Relaxed structures from a DFT study of these cases:
- dimethylbis(methylcyclopentadienyl)hafnium adsorbed on a full inhibitor layer of bis(dimethylamino)dimethylsilane (bound by SiMe2(NMe2)2 + H* → SiC4H12N* + C2H7N; 2.1 per nm²) on amorphous SiO2 with 4.1 OH per nm²
- the reaction O-H* + Hf(MeCp)2Me2 → O-Hf(MeCp)2Me* + CH4 (Hf(MeCp)2Me2 = dimethylbis(methylcyclopentadienyl)hafnium) at a full inhibitor layer of bis(dimethylamino)dimethylsilane (bound by SiMe2(NMe2)2 + H* → SiC4H12N* + C2H7N; 2.1 per nm²) on amorphous SiO2 with 4.1 OH per nm²
- the reaction O-[C4H12NSi]* + Hf(MeCp)2Me2 → O-Hf(MeCp)2Me* + [C4H12NSi]Me (Hf(MeCp)2Me2 = dimethylbis(methylcyclopentadienyl)hafnium) at a full inhibitor layer of bis(dimethylamino)dimethylsilane (bound by SiMe2(NMe2)2 + H* → SiC4H12N* + C2H7N; 2.1 per nm²) on amorphous SiO2 with 4.1 OH per nm²
- dimethylbis(methylcyclopentadienyl)hafnium adsorbed on a full inhibitor layer of bis(dimethylamino)dimethylsilane (bound by SiMe2(NMe2)2 + H* → SiC4H12N* + C2H7N; 2.1 per nm²), less one molecule per cell, on amorphous SiO2 with 4.1 OH per nm²
- the reaction O-H* + Hf(MeCp)2Me2 → O-Hf(MeCp)2Me* + CH4 (Hf(MeCp)2Me2 = dimethylbis(methylcyclopentadienyl)hafnium) at a full inhibitor layer of bis(dimethylamino)dimethylsilane (bound by SiMe2(NMe2)2 + H* → SiC4H12N* + C2H7N; 2.1 per nm²), less one molecule per cell, on amorphous SiO2 with 4.1 OH per nm²
- the reaction O-[C4H12NSi]* + Hf(MeCp)2Me2 → O-Hf(MeCp)2Me* + [C4H12NSi]Me (Hf(MeCp)2Me2 = dimethylbis(methylcyclopentadienyl)hafnium) at a full inhibitor layer of bis(dimethylamino)dimethylsilane (bound by SiMe2(NMe2)2 + H* → SiC4H12N* + C2H7N; 2.1 per nm²), less one molecule per cell, on amorphous SiO2 with 4.1 OH per nm²

They can include metastable forms and reference structures, such as a clean host or a free molecule. Learned potentials proposed many of the starting structures, and made any amorphous part.

A slab (C26H65HfN3O60Si32), relaxed in r2SCAN+rVV10 with the first 34 atoms held:
187
Lattice="12.0481 0 0 -0.1842 12.0409 0 0 0 30" pbc="T T F"
H 6.495 8.504 6
H 1.397 2.37 6.221
H 5.891 4.253 6.189
H 11.44 11.547 6.236
O 0.269 11.591 6.618
O 0.771 2.226 6.933
O 8.161 3.645 7.092
H 10.633 4.226 7.212
Si 6.606 3.958 7.436
Si 6.571 8.685 7.449
Si 0.771 0.764 7.654
O 7.192 10.182 7.744
H 2.94 4.14 7.884
Si 9.444 3.98 8.027
O 5.941 2.668 8.148
O 7.549 7.546 8.092
O 5.076 8.57 8.086
O 2.237 0.405 8.21
O 6.488 5.182 8.481
O 9.145 0.083 8.704
O 11.695 0.874 8.784
O 9.067 5.368 8.81
O 3.884 10.753 8.875
O 9.703 2.679 8.951
Si 7.654 6.183 8.968
Si 7.948 10.878 9.001
Si 3.326 0.06 9.346
Si 10.2 1.178 9.301
Si 4.285 9.267 9.312
O 8.806 9.659 9.647
O 2.968 8.441 9.835
O 6.863 11.426 10.101
O 5.329 9.28 10.562
O 2.308 11.819 10.685
Si 3.007 4.296 9.334
O 3.006 5.891 9.472
O 4.472 1.163 9.661
Si 5.363 2.516 9.665
O 4.378 3.745 9.99
O 1.798 3.603 10.166
O 7.309 6.462 10.517
Si 2.848 7.025 10.58
O 6.535 2.627 10.794
O 10.348 1.099 10.904
Si 9.192 9.473 11.213
O 1.413 6.804 11.3
O 10.679 10.012 11.443
O 11.734 3.26 11.583
O 4.137 7.037 11.58
Si 1.299 3.319 11.686
O 9.013 7.965 11.738
Si 7.099 11.489 11.705
O 9.046 3.164 11.8
Si 10.456 2.345 11.948
Si 4.984 8.396 11.918
O 7.964 0.856 12.026
Si 7.607 2.428 11.996
Si 7.683 7.063 11.962
Si 2.005 0.301 12.13
O 8.155 10.343 12.108
O 1.985 1.934 12.228
O 0.308 11.852 12.322
O 6.413 7.937 12.526
O 1.684 4.586 12.658
Si 11.434 10.608 12.738
O 5.851 11.34 12.726
Si 1.148 6.129 12.757
O 4.004 9.252 12.875
O 8.017 5.908 13.019
O 0.315 9.383 13.236
O 11.674 6.167 13.319
O 2.732 11.61 13.257
O 10.738 1.787 13.431
H 4.933 5.652 13.396
O 7.062 2.738 13.491
O 1.913 7.172 13.763
O 10.345 11.197 13.8
H 5.137 4.017 14.013
Si 3.354 10.277 13.951
C 4.789 5.018 14.272
Si 1.126 8.505 14.33
H 7.868 10.207 14.34
Si 5.918 11.31 14.379
Si 10.265 0.641 14.459
H 3.712 4.974 14.452
Si 8.506 5.741 14.561
O 8.702 0.927 14.758
Si 7.366 1.845 14.842
O 9.19 4.296 14.774
O 6.158 0.776 14.946
Si 11.26 6.546 14.873
O 9.67 6.842 14.882
O 2.278 9.489 14.879
O 7.094 10.333 14.899
O 4.527 10.731 14.948
O -0.003 7.923 15.332
H 8.792 3.779 15.498
O 7.253 5.992 15.54
Si 5.642 5.724 15.75
O 11.082 0.703 15.84
O 11.753 5.384 15.848
H 3.875 7.443 15.916
H 5.483 8.167 15.879
H 10.275 9.575 15.943
H 1.607 0.803 16.085
O 7.46 2.767 16.154
H 4.104 3.255 16.192
C 4.897 7.337 16.286
H 6.725 3.434 16.445
H 2.61 11.609 16.542
H 8.915 10.483 16.617
C 9.949 10.171 16.795
C 1.892 0.097 16.866
H 1.524 3.223 16.851
N 5.628 4.471 17.002
H 11.926 2.678 17.087
H 2.315 6.139 17.127
N 0.64 11.183 17.1
Si 11.033 11.65 17.082
C 4.44 3.628 17.16
Si 0.112 5.111 17.435
H 4.862 7.453 17.371
H 5.207 0.401 17.462
C 0.645 3.342 17.489
H 3.613 4.165 17.64
H 1.921 9.602 17.611
H 9.933 9.517 17.669
H 5.893 10.936 17.656
H 6.939 0.433 17.775
H 2.156 0.675 17.767
H 4.687 2.766 17.789
H 9.466 6.907 17.842
H 1.228 7.31 17.842
H 9.021 4.407 17.875
C 1.512 6.258 17.86
C 1.043 10.127 18.006
C 5.824 11.964 18.028
H 0.24 9.397 18.123
H 6.98 5.574 18.189
C 6.128 4.903 18.311
H 11.043 7.473 18.415
H 6.829 8.28 18.376
H 9.638 0.881 18.504
H 0.913 3.012 18.494
N 10.819 5.385 18.471
C 10.639 0.459 18.643
H 10.236 3.372 18.641
C 10.266 6.724 18.577
C 9.799 4.37 18.654
H 4.112 9.159 18.685
H 1.923 6.04 18.849
H 6.457 4.035 18.892
H 5.35 5.426 18.885
H 11.304 1.265 18.954
H 1.308 10.499 19.01
H 8.188 10.508 18.951
C 7.247 8.535 19.339
H 10.403 11.776 19.462
C 5.556 12.028 19.499
H 9.299 4.508 19.621
H 9.838 6.894 19.573
C 7.96 9.712 19.641
H 3.391 11.544 19.625
C 4.204 8.861 19.735
H 4.337 7.774 19.753
C 4.308 11.798 20.135
H 3.239 9.082 20.207
H 7.72 0.51 20.365
C 6.674 0.289 20.521
C 7.15 7.772 20.528
H 6.635 6.828 20.639
Hf 5.821 9.93 20.866
C 8.297 9.676 21.02
C 4.475 11.946 21.529
C 7.822 8.457 21.567
H 8.852 10.43 21.56
C 6.016 0.223 21.771
H 3.712 11.818 22.28
H 6.467 0.383 22.739
C 8.084 7.947 22.943
C 5.171 9.244 22.894
H 9.045 7.427 22.972
H 5.211 8.153 22.976
H 4.133 9.545 23.068
H 7.316 7.244 23.265
H 8.126 8.757 23.672
H 5.758 9.649 23.726

A slab (C26H65HfN3O60Si32), relaxed in r2SCAN+rVV10 with the first 34 atoms held:
187
Lattice="12.0481 0 0 -0.1842 12.0409 0 0 0 30" pbc="T T F"
H 6.495 8.504 6
H 1.397 2.37 6.221
H 5.891 4.253 6.189
H 11.44 11.547 6.236
O 0.269 11.591 6.618
O 0.771 2.226 6.933
O 8.161 3.645 7.092
H 10.633 4.226 7.212
Si 6.606 3.958 7.436
Si 6.571 8.685 7.449
Si 0.771 0.764 7.654
O 7.192 10.182 7.744
H 2.94 4.14 7.884
Si 9.444 3.98 8.027
O 5.941 2.668 8.148
O 7.549 7.546 8.092
O 5.076 8.57 8.086
O 2.237 0.405 8.21
O 6.488 5.182 8.481
O 9.145 0.083 8.704
O 11.695 0.874 8.784
O 9.067 5.368 8.81
O 3.884 10.753 8.875
O 9.703 2.679 8.951
Si 7.654 6.183 8.968
Si 7.948 10.878 9.001
Si 3.326 0.06 9.346
Si 10.2 1.178 9.301
Si 4.285 9.267 9.312
O 8.806 9.659 9.647
O 2.968 8.441 9.835
O 6.863 11.426 10.101
O 5.329 9.28 10.562
O 2.308 11.819 10.685
Si 3.004 4.294 9.334
O 3.007 5.89 9.466
O 4.472 1.163 9.661
Si 5.362 2.516 9.666
O 4.374 3.742 9.99
O 1.793 3.602 10.166
O 7.312 6.462 10.518
Si 2.852 7.023 10.576
O 6.535 2.633 10.793
O 10.349 1.098 10.904
Si 9.195 9.474 11.212
O 1.417 6.799 11.295
O 10.685 10.007 11.441
O 11.733 3.255 11.595
O 4.143 7.034 11.572
Si 1.299 3.315 11.687
O 9.016 7.966 11.738
Si 7.1 11.488 11.706
O 9.045 3.161 11.81
Si 4.986 8.395 11.914
O 7.963 0.858 12.015
Si 10.454 2.339 11.955
Si 7.604 2.428 11.998
Si 7.685 7.064 11.964
Si 2.007 0.297 12.132
O 8.162 10.346 12.108
O 1.986 1.931 12.228
O 0.311 11.846 12.327
O 6.415 7.94 12.524
O 1.691 4.582 12.657
Si 11.443 10.596 12.737
O 5.86 11.338 12.738
Si 1.157 6.125 12.753
O 4.003 9.249 12.869
O 8.018 5.915 13.025
O 0.329 9.372 13.227
O 11.681 6.167 13.311
O 2.738 11.607 13.257
O 10.736 1.769 13.435
O 7.05 2.729 13.493
H 4.88 5.825 13.491
O 1.924 7.164 13.759
O 10.355 11.174 13.807
Si 3.359 10.272 13.949
H 5.122 4.157 13.992
C 4.767 5.134 14.326
Si 1.138 8.497 14.325
H 7.882 10.218 14.374
Si 5.922 11.307 14.393
Si 10.255 0.619 14.456
H 3.696 5.06 14.531
Si 8.521 5.734 14.56
O 8.686 0.892 14.727
O 9.215 4.289 14.747
Si 7.364 1.828 14.839
Si 11.274 6.541 14.867
O 9.685 6.833 14.889
O 2.288 9.481 14.879
O 7.095 10.329 14.919
O 4.532 10.715 14.95
O 6.148 0.772 14.964
O 0.011 7.917 15.329
H 8.812 3.755 15.458
O 7.282 5.971 15.557
H 5.236 8.129 15.714
O 11.786 5.376 15.832
Si 5.675 5.734 15.816
O 11.044 0.689 15.853
H 1.556 0.779 15.931
H 10.309 9.537 15.982
O 7.508 2.759 16.138
H 4.157 3.242 16.071
H 6.775 3.422 16.432
C 5.045 7.354 16.462
H 2.612 11.669 16.461
H 3.973 7.35 16.672
H 8.935 10.412 16.67
C 1.87 0.133 16.751
H 1.576 3.261 16.759
C 9.98 10.133 16.833
H -0.034 2.63 17.01
N 5.646 4.421 16.995
N 0.658 11.189 17.042
C 4.503 3.506 17.07
Si 11.041 11.633 17.088
C 0.705 3.321 17.415
Si 0.091 5.064 17.421
H 2.324 6.038 17.369
H 5.577 7.654 17.368
H 2.109 0.775 17.614
H 4.804 2.582 17.576
H 3.667 3.943 17.63
H 8.895 4.586 17.644
H 2.012 9.689 17.601
H 9.989 9.487 17.715
H 4.788 10.746 17.652
H 7.292 11.698 17.721
H 1.161 7.29 17.775
H 10.051 3.298 17.998
C 1.425 6.247 17.955
C 1.113 10.188 17.985
H 9.53 6.949 18.098
H 0.345 9.426 18.134
C 6.651 0.012 18.32
C 9.684 4.266 18.339
C 6.118 4.766 18.339
H 6.903 5.522 18.287
C 5.145 11.548 18.284
H 1.006 2.977 18.407
N 10.758 5.237 18.422
H 9.663 0.782 18.585
C 10.697 0.436 18.665
H 7.144 8.982 18.698
H 6.528 3.879 18.831
C 10.265 6.546 18.813
H 11.32 1.296 18.917
H 11.086 7.261 18.893
H 5.301 5.157 18.956
H 1.676 6.128 19.011
H 1.362 10.612 18.974
C 4.564 0.24 19.221
C 6.698 1.036 19.29
H 9.217 4.124 19.322
H 8.366 10.081 19.305
H 3.517 0.09 19.439
H 4.699 7.443 19.546
H 10.555 11.775 19.502
H 7.571 1.607 19.57
C 7.489 9.495 19.603
H 9.775 6.494 19.792
C 5.405 1.182 19.86
H 3.219 9.583 20.194
H 7.831 8.731 20.31
H 4.659 3.117 20.397
H 6.21 7.162 20.419
C 5.155 7.413 20.537
Hf 6.043 10.931 20.533
C 4.985 2.19 20.88
C 3.948 9.655 20.988
H 4.681 6.599 21.095
H 8.607 0.192 21.273
C 4.964 8.708 21.251
H 4.149 1.829 21.481
H 5.803 2.443 21.557
C 7.565 11.901 21.87
C 4.04 10.694 21.954
H 3.387 11.551 22.03
H 7.394 0.737 22.424
C 5.704 9.185 22.36
H 7.939 11.189 22.614
H 6.578 8.709 22.781
C 5.124 10.394 22.806
H 5.473 10.998 23.628

A slab (C26H65HfN3O60Si32), relaxed in r2SCAN+rVV10 with the first 34 atoms held:
187
Lattice="12.0481 0 0 -0.1842 12.0409 0 0 0 30" pbc="T T F"
H 6.495 8.504 6
H 1.397 2.37 6.221
H 5.891 4.253 6.189
H 11.44 11.547 6.236
O 0.269 11.591 6.618
O 0.771 2.226 6.933
O 8.161 3.645 7.092
H 10.633 4.226 7.212
Si 6.606 3.958 7.436
Si 6.571 8.685 7.449
Si 0.771 0.764 7.654
O 7.192 10.182 7.744
H 2.94 4.14 7.884
Si 9.444 3.98 8.027
O 5.941 2.668 8.148
O 7.549 7.546 8.092
O 5.076 8.57 8.086
O 2.237 0.405 8.21
O 6.488 5.182 8.481
O 9.145 0.083 8.704
O 11.695 0.874 8.784
O 9.067 5.368 8.81
O 3.884 10.753 8.875
O 9.703 2.679 8.951
Si 7.654 6.183 8.968
Si 7.948 10.878 9.001
Si 3.326 0.06 9.346
Si 10.2 1.178 9.301
Si 4.285 9.267 9.312
O 8.806 9.659 9.647
O 2.968 8.441 9.835
O 6.863 11.426 10.101
O 5.329 9.28 10.562
O 2.308 11.819 10.685
Si 3.008 4.296 9.336
O 3.01 5.892 9.472
O 4.472 1.162 9.661
Si 5.365 2.513 9.667
O 4.379 3.742 9.991
O 1.798 3.608 10.171
O 7.305 6.468 10.513
Si 2.851 7.025 10.58
O 6.537 2.618 10.796
O 10.356 1.098 10.903
Si 9.195 9.474 11.211
O 1.417 6.803 11.3
O 10.678 10.023 11.443
O 11.733 3.257 11.592
O 4.141 7.039 11.579
Si 1.298 3.32 11.69
O 9.024 7.964 11.729
Si 7.103 11.485 11.707
O 9.046 3.158 11.808
Si 4.99 8.395 11.917
O 7.987 0.845 12.01
Si 10.457 2.339 11.954
Si 7.611 2.413 11.997
Si 7.691 7.066 11.955
Si 2.008 0.302 12.131
O 8.151 10.331 12.11
O 1.987 1.935 12.228
O 0.311 11.852 12.332
O 6.421 7.938 12.523
O 1.677 4.587 12.665
Si 11.441 10.603 12.74
O 5.865 11.356 12.746
Si 1.146 6.132 12.758
O 4.015 9.256 12.874
O 8.034 5.906 13
H 5.096 5.591 13.238
O 0.328 9.374 13.215
O 11.669 6.184 13.313
O 2.741 11.613 13.256
O 10.737 1.77 13.434
O 7.057 2.692 13.493
O 1.913 7.168 13.769
O 10.358 11.176 13.819
H 5.184 3.971 13.915
Si 3.361 10.277 13.948
C 4.867 4.993 14.12
H 3.779 5.002 14.228
Si 1.128 8.507 14.324
H 7.861 10.173 14.345
Si 5.927 11.303 14.399
Si 10.27 0.625 14.466
Si 8.513 5.746 14.545
O 8.706 0.902 14.763
O 9.193 4.3 14.757
Si 7.374 1.828 14.86
Si 11.257 6.564 14.868
O 9.668 6.854 14.878
O 2.282 9.49 14.872
O 7.095 10.311 14.912
O 6.172 0.753 15.008
O 4.528 10.727 14.954
O -0.007 7.941 15.328
H 8.767 3.783 15.469
O 7.253 6.007 15.509
Si 5.641 5.706 15.64
H 5.329 8.128 15.676
O 11.087 0.702 15.846
O 11.748 5.401 15.838
H 3.777 7.308 15.845
H 4.052 3.307 15.982
H 1.651 0.708 16.062
O 7.475 2.788 16.138
C 4.824 7.282 16.152
H 10.173 9.554 16.232
H 1.618 3.28 16.274
H 6.696 3.435 16.409
H 2.602 11.458 16.488
H 8.867 10.644 16.706
H 0.108 2.583 16.814
C 1.725 12.017 16.828
N 5.59 4.441 16.877
C 4.348 3.67 16.966
C 9.861 10.281 16.984
C 0.901 3.273 17.099
N 0.62 11.104 17.055
Si 11.052 11.701 17.129
H 2.357 6.193 17.171
H 4.87 7.453 17.228
Si 0.234 4.978 17.347
H 3.528 4.265 17.384
H 4.504 2.807 17.614
H 10.07 3.321 17.566
H 9.056 4.768 17.619
H 1.833 9.467 17.551
H 2.204 0.523 17.738
H 4.289 10.22 17.671
H 4.835 0.561 17.818
H 6.912 9.682 17.791
C 1.532 6.194 17.886
H 1.147 7.214 17.919
H 9.754 9.756 17.938
H 7.481 0.17 17.953
H 1.403 2.883 17.987
C 0.986 10.031 17.959
H 6.929 5.476 18.13
H 0.152 9.337 18.086
C 9.811 4.19 18.173
C 6.045 4.843 18.215
N 10.987 4.989 18.473
C 6.181 9.433 18.548
C 4.789 9.711 18.48
H 9.846 1.073 18.593
H 9.998 6.868 18.621
C 6.865 0.586 18.737
C 10.842 0.63 18.669
C 5.462 0.793 18.667
H 6.308 3.954 18.798
H 5.27 5.401 18.756
H 11.549 1.442 18.856
H 1.942 5.951 18.87
H 1.282 10.401 18.956
H 9.338 3.825 19.094
C 10.64 6.19 19.208
H 11.534 6.738 19.506
H 10.661 12.014 19.544
C 4.183 9.159 19.628
H 2.894 1.31 19.686
H 8.579 8.633 19.735
C 6.433 8.691 19.729
H 7.796 7.057 19.757
C 5.034 1.388 19.882
H 3.559 2.932 19.883
H 3.139 9.221 19.891
C 7.304 1.036 20
H 10.091 5.93 20.12
C 7.729 8.08 20.137
C 3.664 1.889 20.199
H 8.313 0.99 20.379
C 5.197 8.549 20.403
Hf 5.665 11.055 20.362
C 6.177 1.514 20.706
H 7.833 8.038 21.221
H 3.461 1.846 21.269
H 5.06 8.072 21.363
H 2.989 11.385 21.386
H 8.286 10.582 21.455
H 6.177 1.894 21.718
C 3.976 11.216 21.83
C 7.284 10.721 21.875
H 3.905 10.291 22.412
H 7.066 9.837 22.484
H 4.155 12.037 22.533
H 7.342 11.581 22.552

A slab (C12H45N3O60Si32), relaxed in r2SCAN+rVV10 with the first 34 atoms held:
152
Lattice="12.0481 0 0 -0.1842 12.0409 0 0 0 27.5" pbc="T T F"
H 6.495 8.504 6
H 1.397 2.37 6.221
H 5.891 4.253 6.189
H 11.44 11.547 6.235
O 0.269 11.591 6.618
O 0.771 2.226 6.933
O 8.161 3.645 7.092
H 10.633 4.226 7.212
Si 6.606 3.958 7.436
Si 6.571 8.685 7.449
Si 0.771 0.764 7.654
O 7.192 10.182 7.743
H 2.94 4.14 7.884
Si 9.444 3.98 8.027
O 5.941 2.668 8.148
O 7.549 7.546 8.092
O 5.076 8.57 8.086
O 2.237 0.405 8.21
O 6.488 5.182 8.481
O 9.145 0.083 8.704
O 11.695 0.874 8.784
O 9.067 5.368 8.81
O 3.884 10.753 8.875
O 9.703 2.679 8.951
Si 7.654 6.183 8.968
Si 7.948 10.878 9
Si 3.326 0.06 9.347
Si 10.2 1.178 9.301
Si 4.285 9.267 9.312
O 8.806 9.659 9.647
O 2.968 8.441 9.835
O 6.863 11.426 10.101
O 5.329 9.28 10.562
O 2.308 11.819 10.685
Si 3.007 4.294 9.335
O 3.013 5.891 9.466
O 4.473 1.162 9.661
Si 5.365 2.514 9.667
O 4.377 3.741 9.99
O 1.795 3.608 10.169
O 7.306 6.464 10.516
Si 2.853 7.023 10.575
O 6.535 2.626 10.797
O 10.349 1.097 10.903
Si 9.191 9.472 11.213
O 1.418 6.8 11.293
O 10.678 10.01 11.443
O 11.73 3.254 11.591
O 4.142 7.034 11.576
Si 1.296 3.317 11.688
O 9.012 7.963 11.737
Si 7.098 11.488 11.706
O 9.045 3.157 11.818
Si 4.984 8.396 11.915
O 7.973 0.851 12.018
Si 10.456 2.335 11.957
Si 7.605 2.42 12.003
Si 7.679 7.064 11.961
Si 2.003 0.299 12.131
O 8.153 10.338 12.108
O 1.983 1.933 12.227
O 0.306 11.848 12.32
O 6.413 7.941 12.525
O 1.678 4.584 12.662
Si 1.147 6.129 12.749
Si 11.442 10.597 12.736
O 5.855 11.351 12.735
O 4.003 9.254 12.867
O 8.007 5.908 13.017
O 0.335 9.374 13.213
O 11.666 6.188 13.292
O 2.729 11.609 13.26
O 10.747 1.764 13.435
O 7.05 2.712 13.499
H 4.868 5.78 13.494
O 1.913 7.161 13.764
O 10.359 11.17 13.815
Si 3.356 10.275 13.949
H 5.13 4.123 14.024
C 4.766 5.102 14.343
Si 1.131 8.502 14.321
H 7.864 10.179 14.316
Si 5.925 11.298 14.39
Si 10.274 0.617 14.465
H 3.696 5.021 14.55
Si 8.511 5.736 14.552
O 8.71 0.907 14.749
O 9.202 4.289 14.737
Si 11.258 6.558 14.849
Si 7.375 1.824 14.851
O 9.669 6.842 14.874
O 2.286 9.478 14.875
O 7.098 10.307 14.887
O 4.529 10.721 14.946
O 6.174 0.752 14.99
O -0.009 7.932 15.319
H 8.811 3.768 15.463
O 7.277 5.977 15.553
O 11.763 5.385 15.803
Si 5.671 5.749 15.817
H 5.455 8.177 15.802
O 11.083 0.684 15.851
O 7.497 2.763 16.15
H 1.687 0.701 16.167
H 4.157 3.263 16.173
H 10.131 9.547 16.218
H 1.672 3.281 16.265
H 3.935 7.456 16.331
H 6.774 3.433 16.439
C 5.021 7.38 16.412
H 2.618 11.432 16.585
H 0.139 2.564 16.71
H 8.844 10.635 16.752
C 1.73 11.979 16.911
N 5.661 4.466 17.032
C 9.845 10.264 16.991
C 0.914 3.25 17.053
H 2.42 6.051 17.147
N 0.612 11.061 17.056
Si 11.049 11.671 17.128
C 4.504 3.577 17.157
Si 0.25 4.954 17.306
H 5.299 7.587 17.448
H 1.829 9.418 17.504
H 10.112 3.283 17.563
H 9.07 4.711 17.614
H 4.791 2.679 17.713
H 3.672 4.053 17.688
C 1.579 6.136 17.84
H 1.251 7.175 17.817
H 2.173 0.446 17.855
H 0.127 9.222 17.943
H 9.765 9.724 17.938
C 0.952 9.936 17.908
H 1.374 2.836 17.952
C 9.844 4.154 18.162
H 7.003 5.544 18.248
C 6.177 4.84 18.352
N 11.007 4.978 18.438
H 9.95 6.817 18.616
C 10.865 0.605 18.674
H 9.834 0.968 18.668
H 11.52 1.469 18.797
H 1.95 5.911 18.843
H 6.549 3.953 18.873
H 1.196 10.238 18.94
H 5.399 5.303 18.972
H 9.393 3.791 19.095
C 10.652 6.176 19.174
H 11.539 6.765 19.407
H 10.8 12.008 19.554
H 10.17 5.909 20.121

A slab (C12H45N3O60Si32), relaxed in r2SCAN+rVV10 with the first 34 atoms held:
152
Lattice="12.0481 0 0 -0.1842 12.0409 0 0 0 27.5" pbc="T T F"
H 6.495 8.504 6
H 1.397 2.37 6.221
H 5.891 4.253 6.189
H 11.44 11.547 6.235
O 0.269 11.591 6.618
O 0.771 2.226 6.933
O 8.161 3.645 7.092
H 10.633 4.226 7.212
Si 6.606 3.958 7.436
Si 6.571 8.685 7.449
Si 0.771 0.764 7.654
O 7.192 10.182 7.743
H 2.94 4.14 7.884
Si 9.444 3.98 8.027
O 5.941 2.668 8.148
O 7.549 7.546 8.092
O 5.076 8.57 8.086
O 2.237 0.405 8.21
O 6.488 5.182 8.481
O 9.145 0.083 8.704
O 11.695 0.874 8.784
O 9.067 5.368 8.81
O 3.884 10.753 8.875
O 9.703 2.679 8.951
Si 7.654 6.183 8.968
Si 7.948 10.878 9
Si 3.326 0.06 9.347
Si 10.2 1.178 9.301
Si 4.285 9.267 9.312
O 8.806 9.659 9.647
O 2.968 8.441 9.835
O 6.863 11.426 10.101
O 5.329 9.28 10.562
O 2.308 11.819 10.685
Si 3.006 4.294 9.334
O 3.011 5.891 9.466
O 4.473 1.162 9.661
Si 5.364 2.515 9.666
O 4.375 3.741 9.991
O 1.793 3.607 10.168
O 7.309 6.463 10.517
Si 2.853 7.023 10.575
O 6.535 2.628 10.796
O 10.348 1.097 10.904
Si 9.191 9.474 11.213
O 1.417 6.802 11.292
O 10.677 10.015 11.444
O 11.73 3.253 11.591
O 4.141 7.034 11.575
Si 1.296 3.317 11.687
O 9.014 7.965 11.739
Si 7.097 11.488 11.706
O 9.045 3.157 11.816
Si 4.984 8.395 11.915
O 7.969 0.853 12.017
Si 10.455 2.335 11.958
Si 7.604 2.422 12.001
Si 7.682 7.064 11.962
Si 2.005 0.3 12.131
O 8.154 10.341 12.109
O 1.986 1.934 12.226
O 0.308 11.852 12.322
O 6.413 7.94 12.525
O 1.676 4.586 12.659
Si 1.145 6.13 12.747
Si 11.443 10.601 12.736
O 5.854 11.348 12.735
O 4.001 9.251 12.867
O 8.012 5.91 13.021
O 0.336 9.376 13.207
O 11.663 6.189 13.289
O 2.735 11.61 13.256
O 10.744 1.765 13.436
O 7.047 2.714 13.497
H 4.901 5.761 13.456
O 1.911 7.163 13.762
O 10.364 11.173 13.82
Si 3.356 10.274 13.948
H 5.131 4.105 14.001
C 4.776 5.091 14.306
Si 1.13 8.504 14.317
H 7.87 10.192 14.326
Si 5.923 11.298 14.39
Si 10.268 0.62 14.467
H 3.702 5.027 14.499
Si 8.512 5.731 14.557
O 8.701 0.904 14.741
O 9.206 4.286 14.744
Si 7.369 1.824 14.847
Si 11.261 6.556 14.847
O 9.671 6.835 14.885
O 2.28 9.484 14.874
O 7.099 10.311 14.891
O 4.529 10.717 14.946
O 6.165 0.755 14.983
O -0.013 7.937 15.313
H 8.812 3.76 15.464
O 7.272 5.966 15.553
H 5.376 8.154 15.739
O 11.788 5.386 15.797
Si 5.661 5.734 15.793
O 11.063 0.695 15.86
H 1.614 0.77 16.091
O 7.491 2.76 16.147
H 4.137 3.255 16.116
H 10.198 9.543 16.165
H 6.763 3.427 16.432
H 3.905 7.401 16.354
C 4.995 7.358 16.386
H 2.6 11.552 16.518
H 1.608 3.265 16.581
H 8.875 10.561 16.75
C 1.895 0.048 16.858
H 0.017 2.619 16.905
N 5.632 4.449 17.007
C 9.894 10.225 16.96
C 4.479 3.552 17.107
N 0.627 11.149 17.087
Si 11.037 11.679 17.133
C 0.774 3.305 17.286
H 2.39 6.023 17.29
Si 0.156 5.043 17.362
H 5.317 7.595 17.403
H 1.891 9.541 17.533
H 4.766 2.644 17.647
H 3.642 4.013 17.645
H 8.961 4.676 17.604
H 1.227 7.264 17.722
H 2.177 0.606 17.766
H 10.068 3.321 17.852
C 1.496 6.22 17.887
H 9.851 9.654 17.892
C 1.027 10.063 17.959
H 0.216 9.34 18.062
H 9.693 6.964 18.184
H 1.13 2.939 18.25
C 9.74 4.274 18.266
C 6.113 4.826 18.338
H 6.932 5.541 18.254
N 10.853 5.194 18.41
H 9.718 0.908 18.633
C 10.755 0.564 18.683
H 11.389 1.431 18.872
H 6.486 3.943 18.867
H 5.315 5.277 18.941
H 1.761 6.093 18.939
C 10.41 6.495 18.877
H 11.256 7.171 18.999
H 1.313 10.406 18.967
H 9.274 4.075 19.239
H 10.653 11.939 19.547
H 9.914 6.401 19.851
